Relaxed surfaces of CaSiLi2O4 (I-42m)

Miller indices refer to the conventional cell with roughly a = 5.0 Å, c = 6.5 Å. A slab's termination, or an adsorbate's site, needn't be the most stable one. Unless it was free, the lattice is the bulk crystal's, which may come from another functional.

A (100) slab (7 Ca, 14 Li, 28 O and 7 Si atoms), relaxed in r2SCAN+rVV10 with the first 20 atoms held:
56
Lattice="5.0233 0 0 0 6.4039 0 0 0 32.0057" pbc="T T F"
Si 0 0 13.491
Li 2.512 1.601 13.491
Ca 0 3.202 13.491
Li 2.512 4.803 13.491
O 0.958 0.923 14.449
O 4.065 5.481 14.449
O 3.47 2.279 15.045
O 1.554 4.125 15.045
Ca 2.512 0 16.003
Li 0 1.601 16.003
Si 2.512 3.202 16.003
Li 0 4.803 16.003
O 1.554 2.279 16.961
O 3.47 4.125 16.961
O 4.065 0.923 17.557
O 0.958 5.481 17.557
Si 0 0 18.515
Li 2.512 1.601 18.515
Ca 0 3.202 18.515
Li 2.512 4.803 18.515
O 4.324 1.222 7.55
O 0.7 5.182 7.55
Si 0 0 8.338
Ca 0 3.202 8.39
Li 2.808 1.268 8.608
Li 2.215 5.136 8.608
O 1.13 0.715 9.349
O 3.893 5.689 9.349
O 3.527 2.337 10.028
O 1.496 4.066 10.028
Li 0.045 1.563 10.907
Li 4.979 4.841 10.907
Si 2.512 3.202 10.972
Ca 2.512 0 11.077
O 1.584 2.238 11.926
O 3.439 4.166 11.926
O 4.086 0.942 12.538
O 0.938 5.462 12.538
O 0.938 0.942 19.468
O 4.086 5.462 19.468
O 3.439 2.238 20.08
O 1.584 4.166 20.08
Ca 2.512 0 20.928
Si 2.512 3.202 21.034
Li 4.979 1.563 21.099
Li 0.045 4.841 21.099
O 1.496 2.337 21.978
O 3.527 4.066 21.978
O 3.893 0.715 22.657
O 1.13 5.689 22.657
Li 2.215 1.268 23.398
Li 2.808 5.136 23.398
Ca 0 3.202 23.616
Si 0 0 23.668
O 0.7 1.222 24.456
O 4.324 5.182 24.456
